Relaxed surfaces of CaCu9In2 (P4/mbm)

Miller indices refer to the conventional cell with roughly a = 8.5 Å, c = 5.1 Å. A slab's termination, or an adsorbate's site, needn't be the most stable one. Unless it was free, the lattice is the bulk crystal's, which may come from another functional.

A (001) slab (4 Ca, 36 Cu and 8 In atoms), relaxed in RPBE with the first 24 atoms held:
48
Lattice="8.5881 0 0 0 8.5881 0 0 0 24.0116" pbc="T T F"
In 5.346 1.052 6.308
In 1.052 3.242 6.308
In 7.536 5.346 6.308
In 3.242 7.536 6.308
Ca 0 0 6.396
Ca 4.294 4.294 6.396
Cu 2.777 1.517 7.469
Cu 7.071 2.777 7.469
Cu 1.517 5.811 7.469
Cu 5.811 7.071 7.469
Cu 4.294 0 8.825
Cu 6.823 0.552 8.825
Cu 0.552 1.765 8.825
Cu 4.846 2.529 8.825
Cu 2.529 3.742 8.825
Cu 0 4.294 8.825
Cu 6.059 4.846 8.825
Cu 3.742 6.059 8.825
Cu 8.036 6.823 8.825
Cu 1.765 8.036 8.825
Cu 2.781 1.513 10.122
Cu 7.075 2.781 10.122
Cu 1.513 5.807 10.122
Cu 5.807 7.075 10.122
Ca 0 0 11.38
In 5.364 1.07 11.388
In 1.07 3.224 11.388
Ca 4.294 4.294 11.38
In 7.518 5.364 11.388
In 3.224 7.518 11.388
Cu 2.777 1.517 12.647
Cu 7.071 2.777 12.647
Cu 1.517 5.811 12.647
Cu 5.811 7.071 12.647
Cu 4.294 0 13.993
Cu 6.819 0.522 13.955
Cu 0.522 1.769 13.955
Cu 4.816 2.525 13.955
Cu 2.525 3.772 13.955
Cu 0 4.294 13.993
Cu 6.063 4.816 13.955
Cu 3.772 6.063 13.955
Cu 8.066 6.819 13.955
Cu 1.769 8.066 13.955
Cu 2.743 1.551 15.106
Cu 7.037 2.743 15.106
Cu 1.551 5.845 15.106
Cu 5.845 7.037 15.106

A (001) slab (4 Ca, 36 Cu and 8 In atoms), relaxed in RPBE with the first 24 atoms held:
48
Lattice="8.5881 0 0 0 8.5881 0 0 0 24.0116" pbc="T T F"
Cu 2.743 1.551 6.398
Cu 7.037 2.743 6.398
Cu 1.551 5.845 6.398
Cu 5.845 7.037 6.398
Cu 4.294 0 7.506
Cu 6.821 0.522 7.548
Cu 0.522 1.767 7.548
Cu 4.816 2.527 7.548
Cu 2.527 3.772 7.548
Cu 0 4.294 7.506
Cu 6.061 4.816 7.548
Cu 3.772 6.061 7.548
Cu 8.066 6.821 7.548
Cu 1.767 8.066 7.548
Cu 2.781 1.513 8.856
Cu 7.075 2.781 8.856
Cu 1.513 5.807 8.856
Cu 5.807 7.075 8.856
Ca 0 0 10.122
In 5.366 1.072 10.122
In 1.072 3.223 10.122
Ca 4.294 4.294 10.122
In 7.517 5.366 10.122
In 3.223 7.517 10.122
Cu 2.76 1.534 11.393
Cu 7.054 2.76 11.393
Cu 1.534 5.828 11.393
Cu 5.828 7.054 11.393
Cu 4.294 0 12.616
Cu 0 4.294 12.616
Cu 6.821 0.538 12.685
Cu 0.538 1.767 12.685
Cu 4.832 2.527 12.685
Cu 2.527 3.756 12.685
Cu 6.061 4.832 12.685
Cu 3.756 6.061 12.685
Cu 8.05 6.821 12.685
Cu 1.767 8.05 12.685
Cu 2.78 1.514 14.032
Cu 7.074 2.78 14.032
Cu 1.514 5.808 14.032
Cu 5.808 7.074 14.032
Ca 0 0 15.111
Ca 4.294 4.294 15.111
In 5.342 1.048 15.176
In 1.048 3.246 15.176
In 7.54 5.342 15.176
In 3.246 7.54 15.176

A (001) slab with H added as an adsorbate (4 Ca, 36 Cu, 1 H and 8 In atoms), relaxed in RPBE with the first 24 atoms held:
49
Lattice="8.5881 0 0 0 8.5881 0 0 0 24.0116" pbc="T T F"
In 5.346 1.052 6.308
In 1.052 3.242 6.308
In 7.536 5.346 6.308
In 3.242 7.536 6.308
Ca 0 0 6.396
Ca 4.294 4.294 6.396
Cu 2.777 1.517 7.469
Cu 7.071 2.777 7.469
Cu 1.517 5.811 7.469
Cu 5.811 7.071 7.469
Cu 4.294 0 8.825
Cu 6.823 0.552 8.825
Cu 0.552 1.765 8.825
Cu 4.846 2.529 8.825
Cu 2.529 3.742 8.825
Cu 0 4.294 8.825
Cu 6.059 4.846 8.825
Cu 3.742 6.059 8.825
Cu 8.036 6.823 8.825
Cu 1.765 8.036 8.825
Cu 2.781 1.513 10.122
Cu 7.075 2.781 10.122
Cu 1.513 5.807 10.122
Cu 5.807 7.075 10.122
Ca 0 0 11.371
In 5.374 1.072 11.391
In 1.072 3.214 11.391
Ca 4.294 4.294 11.371
In 7.516 5.374 11.391
In 3.214 7.516 11.391
Cu 2.802 1.525 12.642
Cu 7.063 2.802 12.642
Cu 1.525 5.786 12.642
Cu 5.786 7.063 12.642
Cu 4.834 2.525 13.941
Cu 2.525 3.754 13.941
Cu 6.063 4.834 13.941
Cu 3.754 6.063 13.941
H 0 0 13.961
Cu 4.294 0 13.989
Cu 6.798 0.531 13.956
Cu 0.531 1.79 13.956
Cu 0 4.294 13.989
Cu 8.057 6.798 13.956
Cu 1.79 8.057 13.956
Cu 2.772 1.56 15.116
Cu 7.028 2.772 15.116
Cu 1.56 5.817 15.116
Cu 5.817 7.028 15.116

A (001) slab with H added as an adsorbate (4 Ca, 36 Cu, 1 H and 8 In atoms), relaxed in RPBE with the first 24 atoms held:
49
Lattice="8.5881 0 0 0 8.5881 0 0 0 24.0116" pbc="T T F"
In 5.346 1.052 6.308
In 1.052 3.242 6.308
In 7.536 5.346 6.308
In 3.242 7.536 6.308
Ca 0 0 6.396
Ca 4.294 4.294 6.396
Cu 2.777 1.517 7.469
Cu 7.071 2.777 7.469
Cu 1.517 5.811 7.469
Cu 5.811 7.071 7.469
Cu 4.294 0 8.825
Cu 6.823 0.552 8.825
Cu 0.552 1.765 8.825
Cu 4.846 2.529 8.825
Cu 2.529 3.742 8.825
Cu 0 4.294 8.825
Cu 6.059 4.846 8.825
Cu 3.742 6.059 8.825
Cu 8.036 6.823 8.825
Cu 1.765 8.036 8.825
Cu 2.781 1.513 10.122
Cu 7.075 2.781 10.122
Cu 1.513 5.807 10.122
Cu 5.807 7.075 10.122
In 5.38 1.064 11.434
In 1.064 3.21 11.412
Ca 4.3 4.296 11.384
In 7.533 5.385 11.364
In 3.243 7.524 11.379
Ca 0.01 8.584 11.392
Cu 7.059 2.816 12.611
Cu 1.553 5.817 12.642
Cu 2.751 1.504 12.666
Cu 5.868 7.092 12.662
Cu 4.813 2.559 13.929
Cu 0.012 4.308 13.941
Cu 3.793 6.047 13.943
Cu 4.339 0.004 13.968
Cu 2.515 3.753 13.959
Cu 6.086 4.809 13.973
Cu 8.091 6.793 13.951
Cu 1.818 8.039 13.951
Cu 6.864 0.482 14.061
Cu 0.558 1.747 14.053
Cu 2.813 1.536 15.126
Cu 7.044 2.757 15.08
Cu 1.568 5.821 15.107
Cu 5.841 7.005 15.125
H 7.9 1.283 15.23

A (001) slab with H added as an adsorbate (4 Ca, 36 Cu, 1 H and 8 In atoms), relaxed in RPBE with the first 24 atoms held:
49
Lattice="8.5881 0 0 0 8.5881 0 0 0 24.0116" pbc="T T F"
In 5.346 1.052 6.308
In 1.052 3.242 6.308
In 7.536 5.346 6.308
In 3.242 7.536 6.308
Ca 0 0 6.396
Ca 4.294 4.294 6.396
Cu 2.777 1.517 7.469
Cu 7.071 2.777 7.469
Cu 1.517 5.811 7.469
Cu 5.811 7.071 7.469
Cu 4.294 0 8.825
Cu 6.823 0.552 8.825
Cu 0.552 1.765 8.825
Cu 4.846 2.529 8.825
Cu 2.529 3.742 8.825
Cu 0 4.294 8.825
Cu 6.059 4.846 8.825
Cu 3.742 6.059 8.825
Cu 8.036 6.823 8.825
Cu 1.765 8.036 8.825
Cu 2.781 1.513 10.122
Cu 7.075 2.781 10.122
Cu 1.513 5.807 10.122
Cu 5.807 7.075 10.122
Ca 0 0 11.388
In 5.359 1.065 11.382
In 1.071 3.223 11.406
Ca 4.294 4.294 11.388
In 7.517 5.365 11.406
In 3.229 7.524 11.382
Cu 2.789 1.506 12.648
Cu 7.049 2.755 12.631
Cu 1.539 5.833 12.631
Cu 5.8 7.083 12.648
Cu 0.52 1.691 13.902
Cu 2.603 3.774 13.902
Cu 0 4.294 13.895
Cu 5.985 4.814 13.902
Cu 8.068 6.897 13.902
Cu 4.294 0 13.999
Cu 6.787 0.572 13.999
Cu 4.866 2.493 13.999
Cu 3.722 6.095 13.999
Cu 1.801 8.016 13.999
Cu 2.745 1.549 15.091
Cu 7.137 2.842 15.117
Cu 1.452 5.746 15.117
Cu 5.843 7.039 15.091
H 0 4.294 15.523

A (001) slab (6 Ca, 54 Cu and 12 In atoms), relaxed in r2SCAN with the first 24 atoms held:
72
Lattice="8.3694 0 0 0 8.3694 0 0 0 28.7707" pbc="T T F"
Ca 0 0 12.504
In 5.227 1.042 12.504
In 1.042 3.143 12.504
Ca 4.185 4.185 12.504
In 7.327 5.227 12.504
In 3.143 7.327 12.504
Cu 2.711 1.474 13.737
Cu 6.895 2.711 13.737
Cu 1.474 5.659 13.737
Cu 5.659 6.895 13.737
Cu 4.185 0 15.002
Cu 6.645 0.544 15.002
Cu 0.544 1.724 15.002
Cu 4.729 2.46 15.002
Cu 2.46 3.641 15.002
Cu 0 4.185 15.002
Cu 5.909 4.729 15.002
Cu 3.641 5.909 15.002
Cu 7.825 6.645 15.002
Cu 1.724 7.825 15.002
Cu 2.711 1.474 16.266
Cu 6.895 2.711 16.266
Cu 1.474 5.659 16.266
Cu 5.659 6.895 16.266
Ca 0 0 7.597
In 5.205 1.02 7.633
In 1.02 3.164 7.633
Ca 4.185 4.185 7.597
In 7.349 5.205 7.633
In 3.164 7.349 7.633
Cu 2.711 1.473 8.683
Cu 6.896 2.711 8.683
Cu 1.473 5.658 8.683
Cu 5.658 6.896 8.683
Cu 6.653 0.528 10.003
Cu 0.528 1.716 10.003
Cu 4.713 2.469 10.003
Cu 2.469 3.657 10.003
Cu 5.901 4.713 10.003
Cu 3.657 5.901 10.003
Cu 7.841 6.653 10.003
Cu 1.716 7.841 10.003
Cu 4.185 0 10.089
Cu 0 4.185 10.089
Cu 2.689 1.496 11.252
Cu 6.874 2.689 11.252
Cu 1.496 5.68 11.252
Cu 5.68 6.874 11.252
Ca 0 0 17.451
In 5.224 1.04 17.489
In 1.04 3.145 17.489
Ca 4.185 4.185 17.451
In 7.33 5.224 17.489
In 3.145 7.33 17.489
Cu 2.7 1.485 18.715
Cu 6.885 2.7 18.715
Cu 1.485 5.669 18.715
Cu 5.669 6.885 18.715
Cu 4.185 0 20.002
Cu 6.649 0.507 19.975
Cu 0.507 1.721 19.975
Cu 4.692 2.464 19.975
Cu 2.464 3.678 19.975
Cu 0 4.185 20.002
Cu 5.905 4.692 19.975
Cu 3.678 5.905 19.975
Cu 7.862 6.649 19.975
Cu 1.721 7.862 19.975
Cu 2.673 1.512 21.093
Cu 6.857 2.673 21.093
Cu 1.512 5.697 21.093
Cu 5.697 6.857 21.093

A (001) slab (6 Ca, 54 Cu and 12 In atoms), relaxed in r2SCAN:
72
Lattice="8.3694 0 0 0 8.3694 0 0 0 30.0031" pbc="T T F"
In 0.984 3.134 7.637
In 7.385 5.235 7.637
Ca 4.185 4.185 7.666
Cu 2.696 1.556 8.799
Cu 6.89 2.742 8.793
Cu 1.48 5.628 8.793
Cu 5.673 6.814 8.799
Cu 4.185 0 9.903
Cu 6.599 0.536 9.938
Cu 1.77 7.833 9.938
Cu 0.492 1.647 9.956
Cu 4.742 2.4 9.98
Cu 3.627 5.969 9.98
Cu 7.878 6.722 9.956
Cu 2.506 3.683 10.052
Cu 5.863 4.686 10.052
Cu 0 4.185 10.156
Cu 2.707 1.457 11.254
Cu 6.874 2.658 11.278
Cu 1.495 5.712 11.278
Cu 5.662 6.913 11.254
Ca 0 0 12.497
In 5.217 1.034 12.516
In 1.043 3.132 12.511
Ca 4.185 4.185 12.537
In 7.326 5.238 12.511
In 3.152 7.335 12.516
Cu 2.705 1.469 13.73
Cu 6.89 2.712 13.74
Cu 1.48 5.657 13.74
Cu 5.665 6.9 13.73
Cu 4.185 0 15.004
Cu 6.645 0.546 15.004
Cu 0.539 1.723 14.987
Cu 4.723 2.462 15.016
Cu 2.46 3.638 14.999
Cu 0 4.185 15
Cu 5.909 4.731 14.999
Cu 3.646 5.908 15.016
Cu 7.831 6.646 14.987
Cu 1.725 7.823 15.004
Cu 2.705 1.472 16.263
Cu 6.889 2.716 16.273
Cu 1.48 5.654 16.273
Cu 5.664 6.897 16.263
Ca 0 0 17.466
In 5.228 1.053 17.493
In 1.033 3.15 17.487
Ca 4.185 4.185 17.506
In 7.337 5.219 17.487
In 3.141 7.316 17.493
Cu 2.689 1.527 18.725
Cu 6.892 2.728 18.749
Cu 1.477 5.641 18.749
Cu 5.68 6.842 18.725
Cu 4.185 0 19.847
Cu 6.691 0.502 19.951
Cu 0.557 1.785 20.023
Cu 4.676 2.538 20.047
Cu 3.693 5.832 20.047
Cu 7.812 6.585 20.023
Cu 1.679 7.868 19.951
Cu 2.414 3.648 20.065
Cu 0 4.185 20.1
Cu 5.955 4.721 20.065
Cu 2.705 1.443 21.21
Cu 6.881 2.629 21.204
Cu 1.489 5.74 21.204
Cu 5.664 6.926 21.21
Ca 0 0 22.337
In 5.169 1.05 22.367
In 3.2 7.319 22.367

A (100) slab (4 Ca, 36 Cu and 8 In atoms), relaxed in r2SCAN with the first 22 atoms held:
48
Lattice="4.9944 0 0 0 8.3694 0 0 0 31.2605" pbc="T T F"
Ca 0 0 12.239
Cu 2.497 4.185 12.239
Cu 2.497 6.645 12.783
In 0 5.227 13.281
Cu 1.232 2.711 13.713
Cu 3.762 2.711 13.713
Cu 2.497 0.544 13.963
Cu 2.497 4.729 14.699
Cu 1.232 6.895 14.949
Cu 3.762 6.895 14.949
In 0 1.042 15.381
Cu 2.497 2.46 15.879
Cu 2.497 0 16.423
Ca 0 4.185 16.423
Cu 2.497 5.909 16.967
In 0 7.327 17.466
Cu 1.232 1.474 17.897
Cu 3.762 1.474 17.897
Cu 2.497 3.641 18.148
Cu 2.497 7.825 18.884
Cu 1.232 5.659 19.134
Cu 3.762 5.659 19.134
Cu 2.497 2.364 7.748
Ca 0 4.147 8.131
Cu 2.497 8.298 8.118
Cu 2.497 5.98 8.723
In 0 7.408 8.846
Cu 1.217 1.418 9.569
Cu 3.778 1.418 9.569
Cu 2.497 3.654 9.784
Cu 2.497 7.83 10.563
Cu 1.211 5.678 10.768
Cu 3.783 5.678 10.768
In 0 3.139 11.201
Cu 2.497 1.73 11.716
In 0 3.175 19.569
Cu 2.497 1.728 20.076
Cu 2.497 4.18 20.569
Ca 0 8.338 20.551
Cu 2.497 6.679 21.108
In 0 5.109 21.918
Cu 1.256 2.716 22.099
Cu 3.739 2.716 22.099
Cu 2.497 0.596 22.33
Cu 2.497 4.882 22.877
Cu 1.247 7.053 23.197
Cu 3.747 7.053 23.197
In 0 0.992 23.637

A (101) slab (6 Ca, 54 Cu and 12 In atoms), relaxed in r2SCAN:
72
Lattice="8.3694 0 0 0 9.7463 0 0 0 27.5092" pbc="T T F"
Cu 3.715 8.647 7.848
In 5.172 3.514 7.882
Cu 5.44 0.587 8.21
Cu 6.864 5.505 8.177
Cu 5.97 7.896 8.256
Ca 8.34 2.655 8.387
Cu 0.01 7.428 8.439
Cu 2.696 4.374 8.742
Cu 2.35 6.858 8.733
In 3.085 1.668 8.75
Cu 1.563 9.234 8.796
Cu 4.646 5.976 9.178
Cu 0.544 5.307 9.618
In 7.389 9.634 9.884
Cu 5.671 1.931 10.224
Cu 6.664 4.292 10.308
Cu 6.908 6.785 10.265
Cu 4.21 3.86 10.591
Ca 4.198 8.74 10.59
Cu 1.496 0.885 10.799
Cu 1.715 3.369 10.803
Cu 2.699 5.732 10.885
In 1.04 7.806 11.138
Cu 7.836 2.349 11.406
Cu 3.652 1.73 11.769
In 5.239 6.022 12.162
Cu 6.901 8.087 12.331
Cu 5.934 0.709 12.397
Cu 5.683 3.212 12.408
Cu 0.019 0.245 12.643
Ca 0.021 5.104 12.709
Cu 1.486 2.156 12.987
Cu 2.744 7.007 13.008
Cu 2.474 9.525 12.956
In 3.164 4.222 13.21
Cu 4.742 8.511 13.569
Cu 0.557 7.879 13.941
In 7.349 2.422 14.3
Cu 5.67 4.488 14.522
Cu 6.928 9.383 14.501
Cu 6.658 6.865 14.553
Ca 4.206 1.539 14.8
Cu 4.203 6.399 14.866
Cu 1.498 3.432 15.102
Cu 1.749 5.935 15.112
Cu 2.716 8.303 15.179
In 1.055 0.622 15.347
Cu 7.837 4.914 15.74
Cu 3.651 4.294 16.103
In 5.224 8.584 16.371
Cu 6.883 0.912 16.624
Cu 5.9 3.275 16.707
Cu 5.68 5.758 16.71
Cu 0.026 2.784 16.919
Ca 0.013 7.65 16.919
Cu 2.479 2.352 17.201
Cu 2.724 9.605 17.244
Cu 1.486 4.713 17.285
In 3.204 6.756 17.625
Cu 4.729 1.337 17.892
Cu 0.461 0.668 18.331
Cu 5.748 7.156 18.714
Cu 6.881 2.269 18.767
In 7.27 4.975 18.759
Cu 6.534 9.532 18.776
Ca 4.155 3.989 19.122
Cu 4.195 8.962 19.071
Cu 2.68 1.138 19.332
Cu 1.256 6.057 19.299
Cu 1.785 8.494 19.254
In 0.987 3.13 19.627
Cu 7.899 7.743 19.662

A (110) slab (4 Ca, 36 Cu and 8 In atoms), relaxed in r2SCAN with the first 20 atoms held:
48
Lattice="4.9944 0 0 0 11.8361 0 0 0 25.501" pbc="T T F"
In 0 8.877 10.599
Cu 2.497 0.835 10.718
Cu 2.497 5.083 10.718
In 0 1.485 12.073
Cu 2.497 2.959 12.073
In 0 4.433 12.073
Cu 1.232 6.792 12.073
Cu 3.762 6.792 12.073
Cu 2.497 8.877 12.073
Cu 1.232 10.962 12.073
Cu 3.762 10.962 12.073
Cu 2.497 0.835 13.428
Cu 2.497 5.083 13.428
In 0 8.877 13.547
Cu 1.232 2.959 14.158
Cu 3.762 2.959 14.158
Cu 2.497 7.522 14.197
Cu 2.497 10.232 14.197
Ca 0 0 15.032
Ca 0 5.918 15.032
In 0 2.959 7.566
Cu 2.497 6.682 7.784
Cu 2.497 11.072 7.784
Cu 2.497 1.685 8.249
Cu 2.497 4.233 8.249
Cu 1.272 8.877 8.249
Cu 3.722 8.877 8.249
Ca 0 5.944 9.081
Ca 0 11.81 9.081
Cu 1.229 2.959 9.989
Cu 3.766 2.959 9.989
Cu 2.497 7.541 10.002
Cu 2.497 10.213 10.002
Cu 2.497 1.557 15.799
Cu 2.497 4.361 15.799
Cu 1.238 8.877 15.912
Cu 3.756 8.877 15.912
Cu 2.497 6.827 16.63
Cu 2.497 10.927 16.63
In 0 2.959 16.699
Cu 1.23 0.818 17.791
Cu 3.765 0.818 17.791
Cu 2.497 2.959 17.813
Cu 1.23 5.1 17.791
Cu 3.765 5.1 17.791
In 0 7.447 18.094
Cu 2.497 8.877 18.055
In 0 10.307 18.094

A (310) slab (8 Ca, 72 Cu and 16 In atoms), relaxed in r2SCAN with the first 37 atoms held:
96
Lattice="4.9944 0 0 0 26.4663 0 0 0 25.3839" pbc="T T F"
Cu 2.497 12.05 10.681
Cu 2.497 5.323 10.903
In 0 15.875 11.078
Cu 1.232 7.549 11.201
Cu 3.762 7.549 11.201
Cu 1.232 3.188 11.351
Cu 3.762 3.188 11.351
In 0 0.664 11.737
Ca 0 10.587 11.742
In 0 20.509 11.747
Ca 0 23.82 11.742
Cu 2.497 25.628 11.713
Cu 2.497 22.012 11.771
Cu 1.232 17.985 12.133
Cu 3.762 17.985 12.133
Cu 1.232 13.624 12.283
Cu 3.762 13.624 12.283
In 0 5.298 12.406
Cu 2.497 15.851 12.581
Cu 2.497 9.123 12.803
Cu 2.497 1.585 12.925
Cu 2.497 6.617 13.065
Cu 2.497 19.85 13.065
Cu 2.497 11.648 13.206
Cu 2.497 4.11 13.327
Cu 2.497 23.849 13.55
In 0 7.935 13.724
Cu 1.232 26.075 13.847
Cu 3.762 26.075 13.847
Cu 1.232 21.714 13.998
Cu 3.762 21.714 13.998
Ca 0 2.647 14.389
In 0 12.569 14.394
Cu 2.497 14.072 14.418
Ca 0 15.88 14.389
Cu 2.497 17.688 14.359
In 0 19.191 14.384
Cu 2.497 22.534 7.815
Cu 2.497 24.93 7.751
Cu 2.497 9.13 7.943
Cu 2.497 17.626 7.907
Cu 2.497 1.017 8.127
Cu 2.497 20.058 8.168
In 0 23.708 8.234
Cu 2.497 13.219 8.446
Cu 1.251 15.594 8.587
Cu 3.743 15.594 8.587
In 0 1.945 8.791
In 0 8.574 8.835
Cu 1.234 11.03 8.805
Cu 3.76 11.03 8.805
Ca 0 18.616 9.043
Ca 0 5.274 9.098
Cu 2.497 3.336 9.202
Cu 2.497 7.119 9.176
In 0 13.292 9.414
Cu 1.196 25.886 9.542
Cu 3.798 25.886 9.542
Cu 1.221 21.595 9.631
Cu 3.774 21.595 9.631
Cu 2.497 23.774 9.987
Cu 2.497 17.056 10.219
Cu 2.497 9.527 10.349
Cu 2.497 14.564 10.446
Cu 2.497 1.275 10.508
Cu 2.497 19.615 10.591
Cu 1.229 10.073 14.745
Cu 3.765 10.073 14.745
Cu 1.216 5.683 14.908
Cu 3.778 5.683 14.908
In 0 23.851 15.017
Cu 2.497 7.912 15.281
Cu 2.497 1.194 15.402
Cu 2.497 20.084 15.564
Cu 2.497 25.108 15.661
Cu 2.497 3.747 15.843
Cu 2.497 11.964 15.758
Cu 2.497 22.58 15.988
Cu 2.497 15.953 16.215
Cu 1.251 18.111 16.486
Cu 3.743 18.111 16.486
Cu 1.221 13.863 16.585
Cu 3.773 13.863 16.585
In 0 26.418 16.741
Cu 2.497 5.979 16.949
Cu 2.497 9.833 16.868
Ca 0 7.935 17.023
Ca 0 21.138 17.049
In 0 4.62 17.15
In 0 11.317 17.159
Cu 1.239 2.23 17.264
Cu 3.755 2.23 17.264
Cu 1.248 24.125 17.483
Cu 3.747 24.125 17.483
Cu 2.497 0.031 17.635
In 0 16.03 17.579

A (210) slab (6 Ca, 54 Cu and 12 In atoms), relaxed in r2SCAN with the first 29 atoms held:
72
Lattice="4.9944 0 0 0 18.7145 0 0 0 26.3964" pbc="T T F"
Cu 2.497 15.057 11.071
In 0 8.884 11.253
In 0 13.566 11.26
Cu 2.497 2.485 11.359
Cu 2.497 5.042 11.401
Cu 1.232 11.122 11.999
Cu 3.762 11.122 11.999
Cu 1.232 0.659 12.552
Cu 3.762 0.659 12.552
Cu 2.497 17.128 12.572
Ca 0 3.743 12.658
Cu 2.497 9.073 12.744
Cu 2.497 13.1 12.658
Cu 1.232 6.827 12.765
Cu 3.762 6.827 12.765
Cu 1.232 15.078 13.318
Cu 3.762 15.078 13.318
Cu 2.497 2.444 13.916
Cu 2.497 5.001 13.957
In 0 12.634 14.057
In 0 17.316 14.064
Cu 2.497 11.143 14.245
Cu 2.497 0 14.53
Ca 0 9.357 14.53
Cu 2.497 7.572 14.814
In 0 1.398 14.996
In 0 6.08 15.003
Cu 2.497 13.714 15.102
Cu 2.497 16.271 15.143
In 0 16.179 7.679
Cu 1.231 18.433 8.439
Cu 3.763 18.433 8.439
Cu 1.247 8.238 8.882
Cu 3.747 8.238 8.882
Ca 0 11.265 8.884
Cu 2.497 1.765 9.008
Cu 2.497 5.928 9.022
Cu 1.255 14.273 9.025
Cu 3.74 14.273 9.025
Cu 2.497 16.428 8.996
Cu 1.25 3.798 9.648
Cu 3.744 3.798 9.648
In 0 6.081 10.01
In 0 1.459 10.124
Cu 2.497 9.975 10.155
Cu 2.497 12.486 10.224
Cu 2.497 18.568 10.553
Cu 2.497 7.524 10.83
Ca 0 16.862 10.864
Cu 1.226 3.638 15.735
Cu 3.769 3.638 15.735
Cu 2.497 5.654 16.302
Cu 2.497 9.677 16.261
Cu 1.227 11.895 16.313
Cu 3.767 11.895 16.313
Ca 0 14.887 16.45
Cu 1.22 18.029 16.474
Cu 3.774 18.029 16.474
Cu 2.497 1.59 16.592
Cu 1.199 7.642 16.991
Cu 3.796 7.642 16.991
Cu 2.497 13.678 17.552
Cu 2.497 16.188 17.691
Cu 2.497 3.815 17.894
In 0 9.992 17.985
In 0 5.241 18.097
Cu 2.497 11.233 18.244
Ca 0 1.893 18.272
Cu 2.497 18.541 18.471
Cu 2.497 6.268 18.618
Cu 2.497 8.858 18.626
In 0 17.27 18.775

A (111) slab (6 Ca, 54 Cu and 12 In atoms), relaxed in r2SCAN with the first 27 atoms held:
72
Lattice="9.7463 0 0 2.5593 9.4043 0 0 0 26.3348" pbc="T T F"
Cu 4.427 5.402 11.191
Cu 2.781 7.555 11.191
Cu 5.29 7.767 11.327
In 3.733 0.983 11.729
In 8.082 8.046 11.729
Cu 6.525 1.262 12.132
Cu 9.034 1.474 12.268
Cu 7.388 3.627 12.268
Cu 1.668 2.376 12.671
In 1.929 5.198 12.68
Cu 8.883 5.688 12.671
Cu 6.374 5.922 12.764
Cu 3.795 9.298 12.764
Cu 3.993 6.776 13.26
Ca 4.628 3.537 13.638
Cu 9.501 3.537 13.638
Cu 5.907 8.239 13.638
Ca 10.78 8.239 13.638
Cu 5.262 0.297 14.016
Cu 2.881 1.151 14.512
Cu 8.02 7.18 14.512
Cu 10.119 1.385 14.604
In 7.326 1.875 14.596
Cu 7.587 4.698 14.604
Cu 1.867 3.446 15.008
Cu 9.968 5.599 15.008
Cu 2.73 5.811 15.144
Cu 5.303 0.329 7.645
In 8.007 0.54 7.866
In 6.217 2.883 7.866
Cu 9.03 3.177 8.346
Cu 1.805 3.48 8.603
Cu 9.985 5.53 8.603
In 4.355 7.053 8.792
Cu 4.271 4.34 8.877
Cu 11.462 7.684 8.877
Cu 3.825 1.89 8.978
Cu 8.981 7.896 8.978
Cu 6.466 8.666 9.359
Ca 1.041 0.746 9.729
Ca 7.145 5.511 9.729
Cu 2.363 5.53 9.797
Cu 5.821 0.724 9.915
Cu 7.774 2.217 10.217
Cu 5.456 3.115 10.72
Cu 10.591 9.148 10.72
Cu 2.941 3.355 10.803
In 9.848 3.802 10.79
Cu 10.162 6.659 10.803
In 5.545 6.111 15.527
In 3.759 8.448 15.527
Cu 4.733 1.695 16.032
Cu 6.524 8.71 15.959
Cu 9.031 8.824 16.032
Cu 8.815 0.379 16.388
Cu 6.274 3.704 16.388
In 9.155 3.272 16.619
Cu 3.763 4.003 16.597
Cu 11.003 7.282 16.597
Cu 1.456 4.837 17.021
Cu 6.835 1.499 17.352
Ca 2.096 1.597 17.533
Cu 3.362 6.294 17.503
Ca 8.244 6.305 17.533
Cu 5.274 7.755 17.848
Cu 5.423 5.172 18.158
Cu 2.822 8.577 18.158
Cu 4.97 2.713 18.289
Cu 10.076 8.786 18.289
In 7.418 9.393 18.451
Cu 8.905 1.418 18.59
Cu 7.3 3.518 18.59
